Relaxed structures: P3221 CaIr2P2(10-10) on Pna21 BeSiN2(010)

1 cell of CaIr2P2(10-10) on 2 of BeSiN2(010), with [0001] along [101]; the film is strained by +4.7% and −4.4% in the plane and −0.5% along its normal. The learned potential PET-MAD placed the film on the substrate, for up to three pairs of terminations. DFT then relaxed up to 6 Å on each side of the interface, with the rest of the substrate held and the rest of the film rigid, and the same atoms of each slab alone.

The interface (24 Be, 12 Ca, 24 Ir, 48 N, 24 P and 24 Si atoms), relaxed in r2SCAN+rVV10:
156
Lattice="4.6722 4.9695 0 -4.6722 4.9695 0 0 0 53.76" pbc="T T F"
N 0.585 2.895 6.964
N -1.701 4.52 7.03
N 2.971 4.52 7.03
N 0.585 7.865 6.964
Si -2.487 3.055 7.192
Si 2.185 3.055 7.192
Be -0.096 4.339 7.186
Be -0.096 9.309 7.186
Be 0.004 2.042 8.303
Be 0.004 7.011 8.303
N -1.753 2.042 8.352
N -4.078 5.344 8.404
N 0.595 5.344 8.404
Si -2.332 5.393 8.375
Si 2.341 5.393 8.375
N -1.753 7.012 8.352
Si 0.003 4.543 9.846
N -1.748 4.585 9.821
N 2.925 4.585 9.821
Si 0.003 9.512 9.846
Be -2.342 2.905 9.877
N 0.569 2.905 9.856
Be 2.33 2.905 9.877
N 0.569 7.874 9.856
N -4.108 5.394 11.249
N 0.564 5.394 11.249
N -1.746 2.091 11.28
Si 0.003 2.063 11.263
Be -2.335 5.38 11.261
Be 2.338 5.38 11.261
Si 0.003 7.032 11.263
N -1.746 7.06 11.28
Si -2.333 2.907 12.698
N 0.59 2.878 12.681
Si 2.339 2.907 12.698
N -1.772 4.547 12.716
N 2.9 4.547 12.716
Be 0.001 4.559 12.699
N 0.59 7.848 12.681
Be 0.002 9.529 12.699
N -1.772 2.062 14.114
Be 0.001 2.075 14.131
N -4.082 5.363 14.149
Si -2.333 5.391 14.132
N 0.59 5.363 14.149
Si 2.339 5.391 14.132
N -1.772 7.032 14.114
Be 0.002 7.044 14.131
Be -2.335 2.895 15.569
N 0.564 2.907 15.585
Be 2.338 2.895 15.569
Si 0.003 4.548 15.567
N -1.746 4.576 15.55
N 2.926 4.576 15.55
N 0.564 7.876 15.585
Si 0.003 9.517 15.567
N -1.746 2.091 17.019
Si 0.003 2.063 17.001
N -4.108 5.392 16.984
Be -2.335 5.38 17
N 0.564 5.392 16.984
Be 2.338 5.38 17
Si 0.003 7.032 17.001
N -1.746 7.06 17.019
Si -2.337 2.904 18.433
N 0.592 2.879 18.421
Si 2.342 2.906 18.444
N -1.77 4.544 18.429
Be 0.008 4.561 18.438
N 0.586 7.848 18.43
Be -0.002 9.524 18.442
N 2.903 4.546 18.451
N -1.773 2.067 19.845
Si -2.336 5.392 19.825
Be 0.003 2.081 19.864
N -4.087 5.355 19.892
N 0.593 5.371 19.882
Si 2.342 5.392 19.86
N -1.769 7.03 19.86
Be -0.005 7.041 19.896
N -1.736 4.571 21.244
Be -2.374 2.908 21.322
N 0.59 2.946 21.319
Si 0.015 4.578 21.335
N 2.933 4.572 21.303
Be 2.352 2.911 21.408
N 0.553 7.9 21.415
Si 0.014 9.532 21.358
Be -2.378 5.59 22.36
Be 2.201 5.521 22.491
N -1.764 1.985 22.605
Si -0.07 2.045 22.64
N 0.608 5.426 22.703
N -3.99 5.466 22.691
N -1.751 7.005 22.836
Si -0.055 7.002 22.819
Ir -1.382 3.101 24.34
Ca -2.907 6.196 24.834
P 1.07 7.934 24.909
P -0.579 4.322 25.905
Ir -0.018 6.483 26.387
P -1.459 8.325 26.351
Ca 3.048 6.596 26.896
Ir 0.536 9.145 26.992
Ir 1.157 3.535 27.24
P -3.43 6.281 27.773
Ir -1.569 4.827 27.959
P 0.603 5.451 28.367
P -3.049 3.449 29.042
Ca -1.247 7.755 29.314
Ir -3.748 5.481 29.908
Ir 1.633 6.403 30.067
Ca -0.45 3.59 30.52
P 3.608 5.531 30.861
P -2.895 6.767 31.572
Ir 2.241 4.077 31.953
P 0.786 5.919 32.143
Ir 2.871 6.645 32.791
Ca 0.765 8.978 32.77
Ir -1.257 5.924 32.984
P -1.062 3.768 33.484
Ir 0.769 2.319 33.599
P -1.735 7.984 33.955
P -0.723 0.952 34.746
Ca 1.085 5.249 35.063
Ir -1.399 2.989 35.601
Ir -0.703 8.888 35.744
Ca -2.787 6.075 36.197
P 1.272 8.015 36.538
P -0.559 4.282 37.249
Ir -0.095 6.562 37.63
P 3.122 3.434 37.82
Ca 3.101 6.493 38.447
Ir 0.535 9.13 38.468
Ir 1.079 3.439 38.661
P -3.399 6.253 39.161
Ir -1.567 4.804 39.276
P 0.601 5.499 39.633
P -3.059 3.437 40.423
Ca -1.251 7.734 40.74
Ir -3.735 5.474 41.278
Ir 1.633 6.403 41.422
Ca -0.487 3.569 41.933
P 3.612 5.525 42.208
P -2.856 6.734 42.916
Ir 2.227 4.05 43.243
P 0.743 5.884 43.485
Ir 2.809 6.645 44.111
Ca 0.718 8.987 44.179
Ir -1.268 5.822 44.357
Ir 0.747 2.294 44.896
P -1.14 3.672 44.989
P -1.78 7.896 45.278
P -0.726 1.091 46.131
Ca 1.173 5.104 46.266
Ir -0.806 8.979 46.848

The strained slab of P3221 CaIr2P2(10-10) alone (12 Ca, 24 Ir and 24 P atoms), relaxed in r2SCAN+rVV10:
60
Lattice="4.6722 4.9695 0 -4.6722 4.9695 0 0 0 35.84" pbc="T T F"
Ir -1.679 3.317 6.639
Ca -2.803 5.987 7.33
P 0.999 8.074 7.427
P -0.537 4.277 8.165
Ir -0.05 6.473 8.662
P -1.491 8.337 8.699
Ca 3.01 6.546 9.306
Ir 1.112 3.449 9.543
Ir 0.505 9.109 9.484
P -3.443 6.25 10.141
Ir -1.567 4.769 10.246
P 0.607 5.392 10.674
P -2.997 3.377 11.43
Ca -1.232 7.674 11.648
Ir -3.716 5.405 12.242
Ir 1.664 6.318 12.399
Ca -0.419 3.505 12.852
P 3.64 5.446 13.193
P -2.863 6.682 13.904
Ir 2.273 3.992 14.285
P 0.817 5.833 14.475
Ir 2.903 6.56 15.123
Ca 0.796 8.893 15.102
Ir -1.226 5.839 15.316
P -1.031 3.683 15.816
Ir 0.8 2.234 15.931
P -1.703 7.899 16.287
P -0.692 0.867 17.078
Ca 1.117 5.164 17.394
Ir -1.367 2.904 17.933
Ir -0.672 8.802 18.076
Ca -2.755 5.99 18.529
P 1.304 7.93 18.87
P -0.527 4.197 19.581
Ir -0.063 6.477 19.962
P -1.519 8.318 20.152
Ca 3.132 6.408 20.779
Ir 0.567 9.045 20.8
Ir 1.111 3.354 20.993
P -3.367 6.168 21.493
Ir -1.536 4.719 21.608
P 0.633 5.414 21.964
P -3.028 3.351 22.755
Ca -1.219 7.648 23.072
Ir -3.704 5.389 23.61
Ir 1.664 6.318 23.753
Ca -0.455 3.484 24.265
P 3.643 5.44 24.54
P -2.825 6.648 25.248
Ir 2.258 3.965 25.575
P 0.774 5.799 25.817
Ir 2.841 6.56 26.443
Ca 0.749 8.902 26.51
Ir -1.237 5.737 26.688
Ir 0.778 2.209 27.228
P -1.109 3.587 27.321
P -1.748 7.811 27.61
P -0.695 1.006 28.463
Ca 1.205 5.018 28.598
Ir -0.775 8.894 29.179

The interface (24 Be, 12 Ca, 24 Ir, 48 N, 24 P and 24 Si atoms), relaxed in r2SCAN+rVV10:
156
Lattice="4.6722 4.9695 0 -4.6722 4.9695 0 0 0 53.76" pbc="T T F"
N -1.684 2.101 6.904
N -1.684 7.07 6.904
N -4.053 5.425 6.968
N 0.619 5.425 6.968
Be -0.122 1.942 7.113
Be -0.122 6.911 7.113
Si -2.417 5.641 7.157
Si 2.255 5.641 7.157
Be -2.321 2.931 8.258
N 0.571 2.904 8.349
Be 2.351 2.931 8.258
Si 0.01 4.538 8.311
N -1.736 4.565 8.3
N 2.936 4.565 8.3
N 0.571 7.874 8.349
Si 0.01 9.508 8.311
N -1.741 2.089 9.796
Si 0.004 2.058 9.783
N -4.112 5.381 9.759
Be -2.338 5.383 9.817
N 0.56 5.381 9.759
Be 2.334 5.383 9.817
Si 0.004 7.027 9.783
N -1.741 7.059 9.796
Si -2.333 2.907 11.205
N 0.593 2.878 11.19
Si 2.339 2.907 11.205
N -1.772 4.547 11.222
N 2.9 4.547 11.222
Be 0.001 4.559 11.206
N 0.593 7.847 11.19
Be 0.002 9.529 11.206
N -1.772 2.062 12.621
Be 0.001 2.075 12.637
Si -2.333 5.391 12.639
Si 2.339 5.391 12.639
N -1.772 7.032 12.621
Be 0.002 7.044 12.637
N -4.082 5.363 12.656
N 0.59 5.363 12.656
Be -2.335 2.895 14.075
N 0.564 2.907 14.092
Be 2.338 2.895 14.075
Si 0.003 4.548 14.074
N -1.746 4.576 14.057
N 2.926 4.576 14.057
N 0.564 7.876 14.092
Si 0.003 9.517 14.074
N -1.746 2.091 15.525
Si 0.003 2.063 15.508
N -4.108 5.392 15.49
Be -2.335 5.38 15.507
N 0.564 5.392 15.49
Be 2.338 5.38 15.507
Si 0.003 7.032 15.508
N -1.746 7.06 15.525
Si -2.333 2.907 16.943
N 0.59 2.878 16.926
Si 2.339 2.907 16.943
Be 0.001 4.559 16.945
N 0.59 7.848 16.926
Be 0.002 9.529 16.945
N -1.772 4.547 16.961
N 2.9 4.547 16.961
N -1.77 2.062 18.363
Be 0.004 2.076 18.373
N -4.076 5.364 18.379
Si -2.325 5.392 18.378
N 0.592 5.365 18.4
Si 2.341 5.388 18.385
N -1.768 7.032 18.358
Be 0.002 7.039 18.374
Be -2.34 2.893 19.787
N 0.559 2.896 19.812
Be 2.341 2.897 19.812
Si 0.018 4.54 19.816
N -1.738 4.567 19.799
N 2.93 4.577 19.802
N 0.569 7.865 19.822
Si 0.001 9.51 19.778
N -4.09 5.4 21.198
N -1.736 7.041 21.242
N -1.731 2.072 21.317
Si 0.023 2.071 21.267
Be -2.317 5.419 21.25
N 0.583 5.386 21.261
Si 0.003 7.018 21.262
Be 2.353 5.346 21.381
Be -0.116 9.404 22.363
Si -2.401 3.116 22.489
Be -0.061 4.449 22.549
N 0.608 2.944 22.593
N 0.626 7.94 22.597
Si 2.313 2.918 22.675
N 3.006 4.48 22.734
N -1.698 4.598 22.736
Ir -2.202 6.108 24.244
Ca 3.736 4.148 25.009
P -0.191 6.104 25.174
P 1.52 2.314 25.854
Ir 0.893 4.49 26.333
P 2.364 6.417 26.318
Ir -0.207 1.531 27.183
Ca -2.139 4.541 27.179
Ir 0.381 7.169 27.175
P -0.34 9.312 27.83
Ir 2.484 2.858 27.932
P 0.309 3.447 28.374
P -0.744 6.443 29.132
Ca 2.166 5.776 29.323
Ir -0.017 8.478 29.931
Ir -0.729 4.411 30.094
Ca 1.355 1.598 30.547
P -2.704 3.539 30.888
P 3.799 4.775 31.599
Ir -1.337 2.085 31.98
P 0.118 3.927 32.17
Ir -1.967 4.653 32.818
Ca 0.139 6.986 32.797
Ir 2.161 3.932 33.011
P -2.706 6.745 33.51
Ir 0.135 0.327 33.626
P 2.639 5.992 33.982
P -3.045 3.929 34.773
Ca -0.181 3.257 35.089
Ir -2.369 5.967 35.628
Ir 1.607 6.896 35.771
Ca 3.691 4.083 36.224
P -0.368 6.023 36.565
P 1.463 2.29 37.276
Ir 0.999 4.57 37.657
P 2.454 6.411 37.847
Ca -2.197 4.501 38.474
Ir 0.369 7.138 38.495
Ir -0.175 1.447 38.688
P -0.369 9.23 39.188
Ir 2.471 2.812 39.303
P 0.303 3.507 39.659
P -0.709 6.414 40.45
Ca 2.155 5.742 40.767
Ir -0.033 8.451 41.305
Ir -0.729 4.411 41.448
Ca 1.391 1.577 41.96
P -2.708 3.533 42.235
P 3.761 4.742 42.943
Ir -1.323 2.058 43.27
P 0.161 3.892 43.512
Ir -1.905 4.653 44.138
Ca 0.186 6.995 44.205
Ir 2.172 3.83 44.383
Ir 0.157 0.302 44.923
P -2.628 6.649 45.016
P 2.684 5.904 45.304
P -3.042 4.069 46.158
Ca -0.269 3.111 46.293
Ir 1.711 6.987 46.874
